Relaxed structures from a DFT study of hexafluorobutadiene adsorbed on hydroxylated anatase TiO2(001), with 4.7 terminal OH per nm²

They can include metastable forms and reference structures, such as a clean host or a free molecule. Learned potentials proposed many of the starting structures, and made any amorphous part.

A slab (C4F6H12O78Ti36), relaxed in r2SCAN+rVV10 with the first 63 atoms held:
136
Lattice="11.3252 0 0 0 11.3252 0 0 0 33" pbc="T T F"
H 8.209 0.358 5
H 1.219 0.565 5.51
H 5.074 3.08 5.616
O 7.602 0.597 5.709
H 11.316 2.146 5.725
O 0.296 0.587 5.818
O 3.492 0.589 5.821
H 3.692 1.567 5.768
H 7.426 2.144 5.76
O 11.254 3.138 5.788
O 4.137 3.077 5.883
O 7.269 3.125 5.881
O 0.017 5.879 6.621
O 3.733 5.895 6.627
O 7.56 5.909 6.598
O 11.28 9.149 6.622
O 3.805 9.166 6.598
O 7.571 9.197 6.658
Ti 11.31 4.165 7.205
Ti 3.755 10.856 7.22
Ti 7.536 10.867 7.233
Ti 3.772 4.221 7.28
Ti 7.527 4.213 7.252
Ti 11.322 10.812 7.269
Ti -0.001 7.499 7.414
Ti 3.772 7.538 7.405
Ti 7.549 7.511 7.417
O 9.453 11.131 7.65
O 5.666 11.151 7.643
O 1.909 3.917 7.657
O 9.411 4.004 7.693
O 5.644 4.198 7.778
O 5.663 7.532 7.775
O 9.434 7.519 7.785
O 1.884 7.566 7.78
O 1.871 10.9 7.752
O 3.765 3.738 9.233
O 7.541 3.722 9.218
O 11.323 3.737 9.187
O 7.551 11.246 9.197
O 11.315 11.25 9.237
O 3.781 11.277 9.204
O 3.774 7.502 9.328
O 7.546 7.479 9.333
O 11.324 7.494 9.337
Ti 1.874 3.714 9.639
Ti 9.431 3.734 9.633
Ti 5.655 11.305 9.639
Ti 9.438 11.298 9.65
Ti 5.659 3.75 9.663
Ti 1.887 7.501 9.727
Ti 5.658 7.518 9.728
Ti 9.437 7.51 9.728
Ti 1.89 11.271 9.658
O 1.877 1.839 10.058
O 5.665 1.846 10.059
O 9.434 1.844 10.06
O 1.883 5.615 10.093
O 5.657 5.631 10.125
O 9.435 5.617 10.103
O 1.894 9.389 10.119
O 5.66 9.404 10.093
O 9.427 9.398 10.096
O 5.648 11.286 11.605
O 9.443 11.295 11.639
O 1.877 3.723 11.67
O 5.669 3.722 11.694
O 9.424 3.726 11.678
O 1.888 7.51 11.672
O 5.659 7.518 11.7
O 9.424 7.508 11.686
O 1.877 11.293 11.658
Ti 1.884 9.412 12.04
Ti 5.655 9.409 12.032
Ti 9.422 9.415 12.026
Ti 5.655 1.828 12.082
Ti 1.887 1.861 12.107
Ti 9.431 1.868 12.097
Ti 1.882 5.61 12.096
Ti 5.669 5.587 12.126
Ti 9.429 5.602 12.125
O 3.768 9.414 12.438
O 7.541 9.412 12.427
O 11.317 9.371 12.425
O 3.767 1.839 12.528
O 7.552 1.81 12.51
O 11.315 1.827 12.545
O 3.779 5.618 12.53
O 11.321 5.595 12.54
O 7.541 5.621 12.577
O 5.668 1.433 13.978
O 1.894 6.01 13.996
O 1.875 9.41 13.995
O 9.43 9.422 13.971
O 5.656 9.476 13.984
O 1.888 1.72 14.082
O 9.414 1.722 14.091
O 5.633 5.778 14.118
O 9.452 5.864 14.069
Ti 11.306 9.393 14.331
Ti 3.767 9.426 14.356
Ti 7.541 9.405 14.353
Ti 3.788 1.416 14.512
Ti 7.544 1.391 14.481
Ti 0 1.452 14.515
Ti 0.009 6.071 14.508
Ti 3.774 6.089 14.482
Ti 7.557 6.055 14.565
O 3.808 7.769 15.112
O 7.526 7.774 15.129
O 11.315 7.777 15.136
O 0.002 11.107 15.052
O 7.595 11.056 15.139
O 3.713 11.058 15.161
O 4.067 2.484 15.903
O 7.183 2.513 15.893
O 0.228 5.006 15.908
O 3.423 4.965 15.908
H 3.856 3.461 15.973
O 7.618 5.057 16.005
O 11.312 2.447 16.072
H 0.08 4.032 16.065
H 7.547 4.066 16.058
H 6.244 2.508 16.157
H 2.484 4.958 16.163
H 11.2 1.996 16.919
F 9.832 9.612 17.008
F 2.471 9.348 17.404
C 10.911 9.378 17.797
C 1.825 10.423 17.789
F 2.621 0.106 18.018
F 10.242 7.162 18.022
C 0.503 10.467 17.956
F 11.283 0.346 18.28
C 11.047 8.148 18.296
F 0.698 7.793 19.094

A slab (C4F6H12O78Ti36), relaxed in r2SCAN+rVV10 with the first 63 atoms held:
136
Lattice="11.3252 0 0 0 11.3252 0 0 0 33" pbc="T T F"
H 8.209 0.358 5
H 1.219 0.565 5.51
H 5.074 3.08 5.616
O 7.602 0.597 5.709
H 11.316 2.146 5.725
O 0.296 0.587 5.818
O 3.492 0.589 5.821
H 3.692 1.567 5.768
H 7.426 2.144 5.76
O 11.254 3.138 5.788
O 4.137 3.077 5.883
O 7.269 3.125 5.881
O 0.017 5.879 6.621
O 3.733 5.895 6.627
O 7.56 5.909 6.598
O 11.28 9.149 6.622
O 3.805 9.166 6.598
O 7.571 9.197 6.658
Ti 11.31 4.165 7.205
Ti 3.755 10.856 7.22
Ti 7.536 10.867 7.233
Ti 3.772 4.221 7.28
Ti 7.527 4.213 7.252
Ti 11.322 10.812 7.269
Ti -0.001 7.499 7.414
Ti 3.772 7.538 7.405
Ti 7.549 7.511 7.417
O 9.453 11.131 7.65
O 5.666 11.151 7.643
O 1.909 3.917 7.657
O 9.411 4.004 7.693
O 5.644 4.198 7.778
O 5.663 7.532 7.775
O 9.434 7.519 7.785
O 1.884 7.566 7.78
O 1.871 10.9 7.752
O 3.765 3.738 9.233
O 7.541 3.722 9.218
O 11.323 3.737 9.187
O 7.551 11.246 9.197
O 11.315 11.25 9.237
O 3.781 11.277 9.204
O 3.774 7.502 9.328
O 7.546 7.479 9.333
O 11.324 7.494 9.337
Ti 1.874 3.714 9.639
Ti 9.431 3.734 9.633
Ti 5.655 11.305 9.639
Ti 9.438 11.298 9.65
Ti 5.659 3.75 9.663
Ti 1.887 7.501 9.727
Ti 5.658 7.518 9.728
Ti 9.437 7.51 9.728
Ti 1.89 11.271 9.658
O 1.877 1.839 10.058
O 5.665 1.846 10.059
O 9.434 1.844 10.06
O 1.883 5.615 10.093
O 5.657 5.631 10.125
O 9.435 5.617 10.103
O 1.894 9.389 10.119
O 5.66 9.404 10.093
O 9.427 9.398 10.096
O 5.646 11.288 11.609
O 9.44 11.295 11.636
O 1.871 3.721 11.671
O 5.661 3.721 11.692
O 9.434 3.723 11.678
O 1.886 7.511 11.673
O 5.661 7.517 11.7
O 9.426 7.508 11.688
O 1.883 11.293 11.656
Ti 1.884 9.412 12.042
Ti 5.658 9.41 12.034
Ti 9.429 9.413 12.028
Ti 5.651 1.83 12.084
Ti 1.885 1.859 12.105
Ti 9.43 1.863 12.095
Ti 1.883 5.61 12.095
Ti 5.664 5.588 12.122
Ti 9.43 5.598 12.123
O 3.769 9.412 12.438
O 7.544 9.415 12.429
O 11.321 9.384 12.432
O 3.76 1.837 12.534
O 7.552 1.813 12.505
O 11.316 1.805 12.547
O 3.775 5.62 12.526
O 11.322 5.601 12.535
O 7.539 5.611 12.568
O 5.667 1.472 13.985
O 1.895 6.012 13.995
O 1.877 9.425 13.998
O 9.433 9.431 13.969
O 5.661 9.471 13.984
O 1.878 1.723 14.094
O 9.415 1.711 14.09
O 5.629 5.773 14.112
O 9.449 5.852 14.067
Ti 11.314 9.405 14.347
Ti 3.773 9.434 14.356
Ti 7.551 9.407 14.353
Ti 0.004 1.439 14.514
Ti 3.786 1.427 14.522
Ti 7.543 1.399 14.476
Ti 0.009 6.083 14.499
Ti 3.772 6.097 14.484
Ti 7.551 6.043 14.551
O 3.806 7.776 15.112
O 7.518 7.758 15.101
O 11.302 7.782 15.132
O 7.577 11.067 15.127
O 11.3 11.101 15.094
O 3.735 11.066 15.156
O 4.052 2.492 15.915
O 7.224 2.514 15.91
O 0.222 5.03 15.909
O 3.437 4.982 15.919
O 11.28 2.49 16.043
H 3.855 3.471 15.984
H 0.091 4.044 16.019
O 7.605 5.072 16.017
H 7.551 4.081 16.072
H 6.295 2.496 16.203
H 2.51 4.996 16.213
H 10.769 2.191 16.802
F 9.248 9.28 16.851
C 9.169 8.284 17.771
F 6.857 8.574 17.851
C 10.413 7.66 18.119
F 9.713 5.433 18.193
C 10.626 6.36 18.328
C 7.962 8.005 18.265
F 0.137 8.499 18.258
F 0.444 5.879 18.747
F 7.743 7.123 19.206

A slab (C4F6H12O78Ti36), relaxed in r2SCAN+rVV10 with the first 63 atoms held:
136
Lattice="11.3252 0 0 0 11.3252 0 0 0 33" pbc="T T F"
H 8.209 0.358 5
H 1.219 0.565 5.51
H 5.074 3.08 5.616
O 7.602 0.597 5.709
H 11.316 2.146 5.725
O 0.296 0.587 5.818
O 3.492 0.589 5.821
H 3.692 1.567 5.768
H 7.426 2.144 5.76
O 11.254 3.138 5.788
O 4.137 3.077 5.883
O 7.269 3.125 5.881
O 0.017 5.879 6.621
O 3.733 5.895 6.627
O 7.56 5.909 6.598
O 11.28 9.149 6.622
O 3.805 9.166 6.598
O 7.571 9.197 6.658
Ti 11.31 4.165 7.205
Ti 3.755 10.856 7.22
Ti 7.536 10.867 7.233
Ti 3.772 4.221 7.28
Ti 7.527 4.213 7.252
Ti 11.322 10.812 7.269
Ti -0.001 7.499 7.414
Ti 3.772 7.538 7.405
Ti 7.549 7.511 7.417
O 9.453 11.131 7.65
O 5.666 11.151 7.643
O 1.909 3.917 7.657
O 9.411 4.004 7.693
O 5.644 4.198 7.778
O 5.663 7.532 7.775
O 9.434 7.519 7.785
O 1.884 7.566 7.78
O 1.871 10.9 7.752
O 3.765 3.738 9.233
O 7.541 3.722 9.218
O 11.323 3.737 9.187
O 7.551 11.246 9.197
O 11.315 11.25 9.237
O 3.781 11.277 9.204
O 3.774 7.502 9.328
O 7.546 7.479 9.333
O 11.324 7.494 9.337
Ti 1.874 3.714 9.639
Ti 9.431 3.734 9.633
Ti 5.655 11.305 9.639
Ti 9.438 11.298 9.65
Ti 5.659 3.75 9.663
Ti 1.887 7.501 9.727
Ti 5.658 7.518 9.728
Ti 9.437 7.51 9.728
Ti 1.89 11.271 9.658
O 1.877 1.839 10.058
O 5.665 1.846 10.059
O 9.434 1.844 10.06
O 1.883 5.615 10.093
O 5.657 5.631 10.125
O 9.435 5.617 10.103
O 1.894 9.389 10.119
O 5.66 9.404 10.093
O 9.427 9.398 10.096
O 5.649 11.287 11.608
O 9.439 11.294 11.639
O 1.873 3.722 11.671
O 5.662 3.722 11.693
O 9.434 3.724 11.678
O 1.883 7.511 11.672
O 5.656 7.516 11.698
O 9.43 7.507 11.687
O 1.881 11.294 11.657
Ti 1.882 9.414 12.041
Ti 5.651 9.409 12.029
Ti 9.431 9.414 12.029
Ti 5.653 1.831 12.083
Ti 1.887 1.862 12.106
Ti 9.434 1.866 12.096
Ti 1.88 5.612 12.097
Ti 5.664 5.588 12.124
Ti 9.434 5.601 12.126
O 3.766 9.412 12.436
O 7.543 9.401 12.42
O 11.318 9.381 12.432
O 3.763 1.837 12.532
O 7.553 1.816 12.504
O 11.317 1.811 12.546
O 3.775 5.618 12.528
O 11.323 5.597 12.541
O 7.541 5.612 12.572
O 5.67 1.461 13.982
O 1.895 6.02 13.996
O 1.877 9.425 13.996
O 9.43 9.415 13.978
O 5.657 9.471 13.976
O 1.884 1.733 14.093
O 9.415 1.722 14.09
O 5.63 5.78 14.112
O 9.452 5.863 14.068
Ti 7.537 9.392 14.336
Ti 11.311 9.403 14.347
Ti 3.767 9.434 14.357
Ti 0.007 1.449 14.518
Ti 3.788 1.427 14.52
Ti 7.547 1.395 14.472
Ti 0.009 6.085 14.512
Ti 3.77 6.099 14.483
Ti 7.554 6.037 14.552
O 3.808 7.779 15.116
O 7.521 7.757 15.116
O 11.313 7.788 15.14
O 7.596 11.054 15.105
O 11.313 11.109 15.075
O 3.735 11.068 15.157
O 4.073 2.49 15.914
O 7.204 2.475 15.927
O 0.227 5.022 15.91
O 3.432 4.975 15.909
H 3.868 3.467 15.983
H 0.08 4.043 16.04
O 7.61 5.034 15.992
O 11.282 2.476 16.058
H 7.545 4.044 16.061
H 6.266 2.478 16.194
H 2.5 4.977 16.187
H 10.848 2.132 16.847
F 5.876 9.635 17.046
F 9.83 9.95 17.293
F 9.361 7.306 17.435
C 8.659 9.494 17.803
C 6.428 10.531 17.837
C 8.49 8.171 17.873
F 5.569 0.109 18.232
C 7.709 10.497 18.198
F 7.421 7.603 18.366
F 8.181 0.177 18.966

A slab (C4F6H12O78Ti36), relaxed in r2SCAN+rVV10 with the first 63 atoms held:
136
Lattice="11.3252 0 0 0 11.3252 0 0 0 33" pbc="T T F"
H 8.209 0.358 5
H 1.219 0.565 5.51
H 5.074 3.08 5.616
O 7.602 0.597 5.709
H 11.316 2.146 5.725
O 0.296 0.587 5.818
O 3.492 0.589 5.821
H 3.692 1.567 5.768
H 7.426 2.144 5.76
O 11.254 3.138 5.788
O 4.137 3.077 5.883
O 7.269 3.125 5.881
O 0.017 5.879 6.621
O 3.733 5.895 6.627
O 7.56 5.909 6.598
O 11.28 9.149 6.622
O 3.805 9.166 6.598
O 7.571 9.197 6.658
Ti 11.31 4.165 7.205
Ti 3.755 10.856 7.22
Ti 7.536 10.867 7.233
Ti 3.772 4.221 7.28
Ti 7.527 4.213 7.252
Ti 11.322 10.812 7.269
Ti -0.001 7.499 7.414
Ti 3.772 7.538 7.405
Ti 7.549 7.511 7.417
O 9.453 11.131 7.65
O 5.666 11.151 7.643
O 1.909 3.917 7.657
O 9.411 4.004 7.693
O 5.644 4.198 7.778
O 5.663 7.532 7.775
O 9.434 7.519 7.785
O 1.884 7.566 7.78
O 1.871 10.9 7.752
O 3.765 3.738 9.233
O 7.541 3.722 9.218
O 11.323 3.737 9.187
O 7.551 11.246 9.197
O 11.315 11.25 9.237
O 3.781 11.277 9.204
O 3.774 7.502 9.328
O 7.546 7.479 9.333
O 11.324 7.494 9.337
Ti 1.874 3.714 9.639
Ti 9.431 3.734 9.633
Ti 5.655 11.305 9.639
Ti 9.438 11.298 9.65
Ti 5.659 3.75 9.663
Ti 1.887 7.501 9.727
Ti 5.658 7.518 9.728
Ti 9.437 7.51 9.728
Ti 1.89 11.271 9.658
O 1.877 1.839 10.058
O 5.665 1.846 10.059
O 9.434 1.844 10.06
O 1.883 5.615 10.093
O 5.657 5.631 10.125
O 9.435 5.617 10.103
O 1.894 9.389 10.119
O 5.66 9.404 10.093
O 9.427 9.398 10.096
O 5.645 11.286 11.603
O 9.446 11.296 11.637
O 1.873 3.722 11.671
O 5.667 3.722 11.694
O 9.428 3.725 11.679
O 1.886 7.511 11.672
O 5.661 7.517 11.7
O 9.427 7.508 11.687
O 1.879 11.294 11.657
Ti 1.883 9.413 12.041
Ti 5.657 9.409 12.032
Ti 9.431 9.415 12.028
Ti 5.651 1.828 12.077
Ti 1.884 1.861 12.107
Ti 9.435 1.865 12.096
Ti 1.88 5.611 12.097
Ti 5.668 5.588 12.126
Ti 9.43 5.602 12.127
O 3.769 9.413 12.437
O 7.545 9.414 12.424
O 11.321 9.378 12.432
O 3.763 1.843 12.53
O 7.552 1.81 12.503
O 3.777 5.619 12.53
O 11.32 5.595 12.542
O 11.316 1.82 12.552
O 7.54 5.619 12.579
O 5.667 1.42 13.968
O 1.894 6.019 13.995
O 1.878 9.424 13.996
O 9.434 9.429 13.969
O 5.661 9.475 13.981
O 1.887 1.711 14.09
O 9.411 1.701 14.09
O 5.631 5.781 14.118
O 9.449 5.867 14.07
Ti 7.549 9.405 14.348
Ti 11.314 9.398 14.348
Ti 3.772 9.432 14.355
Ti 0.002 1.439 14.525
Ti 3.789 1.417 14.511
Ti 7.54 1.383 14.463
Ti 0.007 6.077 14.511
Ti 3.771 6.097 14.483
Ti 7.555 6.056 14.564
O 3.807 7.777 15.116
O 7.518 7.776 15.127
O 11.312 7.782 15.136
O 7.585 11.054 15.148
O 11.315 11.101 15.092
O 3.732 11.061 15.163
O 4.103 2.5 15.888
O 7.169 2.514 15.87
O 0.227 5.006 15.903
O 3.423 4.97 15.906
H 3.871 3.473 15.961
O 7.615 5.062 16.011
H 6.217 2.533 16.091
O 11.284 2.458 16.063
H 0.069 4.032 16.053
H 7.547 4.073 16.057
H 2.486 4.965 16.169
H 11.072 2.019 16.897
F 9.511 9.453 16.871
C 8.88 10.057 17.907
C 9.109 0.134 18.084
F 10.411 0.54 18.118
F 6.892 0.83 18.233
C 8.175 1.07 18.262
F 7.827 8.042 18.41
F 8.45 2.316 18.541
C 8.084 9.295 18.66
F 7.45 9.732 19.72
